Relaxed point defects in CuHg2AlSe4 (I-4)

Each is one defect in a periodic cell, named by the atoms that it adds and removes. Nearby atoms may have rearranged, and its site needn't be the most stable one. Unless it was free, the lattice is the bulk crystal's, which may come from another functional.

One interstitial Be atom (Al6BeCu6Hg12Se24, charge +2), relaxed in r2SCAN:
49
Lattice="2.9578 -8.8735 -5.7653 2.9578 8.8735 -5.7653 8.8735 -2.9578 5.7653" pbc="T T T"
Hg 6.38 -2.964 -8.571
Al 8.864 -0.036 -8.622
Se 4.274 -1.516 -7.329
Se 7.593 1.478 -7.252
Se 10.12 -1.532 -7.196
Se 4.159 4.489 -7.193
Se 7.69 -4.597 -7.062
Cu 8.779 2.974 -5.813
Hg 5.785 -5.988 -5.721
Cu 8.974 -3.079 -5.733
Cu 2.93 3.084 -5.708
Hg 11.598 -0.1 -5.527
Hg 6.1 0.117 -5.529
Se 7.347 -7.722 -4.383
Se 4.422 -4.172 -4.375
Se 7.467 -1.798 -4.351
Se 4.469 7.663 -4.394
Se 13.331 -1.668 -4.349
Se 4.386 1.741 -4.344
Se 10.291 1.801 -4.344
Se 7.341 4.207 -4.341
Se 10.514 -4.408 -4.134
Hg 8.467 -5.952 -2.85
Hg 2.924 -5.819 -2.88
Al 5.893 -2.937 -2.92
Al 11.885 -2.876 -2.854
Hg 2.912 -0.039 -2.941
Hg 8.915 -0.036 -2.899
Al 5.913 2.932 -2.898
Be 11.849 -5.913 -2.811
Se 10.543 -7.348 -1.587
Se 4.67 -1.452 -1.494
Se 7.133 1.411 -1.479
Se 1.218 1.452 -1.484
Se 10.632 4.502 -1.5
Se 7.084 -4.346 -1.376
Se 10.633 -1.419 -1.399
Hg 8.886 2.966 -0.373
Cu 11.846 -5.925 -0.132
Hg 2.992 -2.946 -0.083
Cu 11.816 -11.807 -0.006
Hg 8.947 -2.952 -0.022
Cu 5.92 -0.044 -0.018
Se 10.369 -4.714 1.355
Se 7.418 -1.265 1.376
Se 10.243 1.485 1.616
Al 8.892 -5.889 2.84
Hg 5.906 -2.942 2.788
Al 8.846 -0.046 2.855

One interstitial Be atom (Al6BeCu6Hg12Se24), loosely relaxed in r2SCAN:
49
Lattice="2.9578 -8.8735 -5.7653 2.9578 8.8735 -5.7653 8.8735 -2.9578 5.7653" pbc="T T T"
Cu 5.939 -0.064 -11.465
Hg 5.541 -2.812 -8.709
Al 8.839 -0.034 -8.695
Se 10.153 -1.425 -7.25
Se 7.744 1.52 -7.216
Se 4.249 4.482 -7.174
Se 4.201 -1.306 -7.048
Se 7.804 -4.768 -6.822
Hg 5.293 -5.691 -6.014
Cu 8.966 -2.897 -5.766
Hg 6.064 0.099 -5.709
Cu 3.06 3.015 -5.696
Be 8.175 -6.488 -5.409
Se 4.425 -4.021 -4.288
Se 10.545 -3.906 -4.267
Se 7.481 -1.68 -4.326
Se 13.456 -1.595 -4.304
Se 4.513 1.748 -4.251
Se 10.384 1.755 -4.308
Se 7.428 4.176 -4.311
Se 4.355 7.456 -4.226
Hg 9.153 -6.384 -3.378
Hg 3.061 -5.841 -2.851
Al 6.093 -3.006 -2.865
Hg 3.079 -0.088 -2.906
Hg 9.028 -0.051 -2.868
Al 11.97 -2.759 -2.824
Al 6.021 2.931 -2.806
Se 7.345 -4.555 -1.593
Se 1.123 1.35 -1.597
Se 4.786 -1.576 -1.469
Se 10.675 -7.392 -1.351
Se 7.31 1.493 -1.375
Se 10.597 4.42 -1.404
Se 10.662 -1.43 -1.307
Hg 8.728 -2.935 -0.095
Cu 5.863 0.155 -0.065
Hg 8.892 -8.838 0.016
Cu 6.04 -5.82 -0.047
Cu 11.755 -5.765 0.042
Hg 3.021 -2.946 0.022
Hg 8.884 3.111 0.209
Se 3.691 0.832 0.739
Se 7.293 -1.181 1.39
Se 10.267 -4.577 1.457
Se 10.328 1.181 1.478
Al 8.901 -5.894 2.918
Hg 5.96 -2.98 2.888
Al 8.766 -0.018 2.885

One interstitial Be atom (Al6BeCu6Hg12Se24, charge +1, atomic moments summing to 0.6 μB), relaxed in r2SCAN:
49
Lattice="2.9578 -8.8735 -5.7653 2.9578 8.8735 -5.7653 8.8735 -2.9578 5.7653" pbc="T T T"
Cu 5.937 -0.017 -11.474
Hg 5.624 -2.706 -8.804
Al 8.858 -0.036 -8.619
Se 10.156 -1.434 -7.2
Se 7.692 1.504 -7.201
Se 4.21 4.45 -7.166
Se 4.184 -1.382 -7.065
Se 7.823 -4.747 -6.844
Hg 5.41 -5.717 -5.966
Cu 8.931 -2.872 -5.744
Hg 5.992 0.093 -5.733
Cu 3.029 2.986 -5.684
Se 6.946 -7.803 -4.719
Se 4.383 -4.067 -4.292
Se 10.565 -3.962 -4.346
Se 7.413 -1.691 -4.325
Se 13.387 -1.636 -4.303
Se 10.352 1.741 -4.286
Se 7.423 4.182 -4.308
Se 4.451 7.557 -4.299
Se 4.489 1.734 -4.249
Hg 8.952 -5.989 -3.292
Hg 9.099 -0.181 -2.966
Hg 3.003 -5.878 -2.86
Al 6.004 -2.991 -2.865
Hg 3.016 -0.07 -2.918
Al 11.94 -2.822 -2.796
Al 6.005 2.934 -2.834
Al 11.846 2.967 -2.837
Se 10.548 -7.355 -1.475
Se 7.25 -4.546 -1.549
Se 4.715 -1.548 -1.458
Se 1.151 1.394 -1.547
Se 10.614 4.462 -1.426
Se 10.641 -1.48 -1.287
Se 7.259 1.496 -1.334
Hg 8.908 -8.807 0.023
Cu 5.979 -5.878 -0.007
Cu 11.723 -5.87 -0.011
Hg 3.003 -2.999 -0.013
Hg 8.757 -2.997 -0.048
Cu 5.867 0.031 -0.035
Be 5.62 2.395 0.117
Hg 9.011 3.051 0.137
Se 10.284 -4.641 1.446
Se 7.343 -1.22 1.401
Se 10.369 1.199 1.511
Hg 5.921 -2.954 2.883
Al 8.781 -0.002 2.89
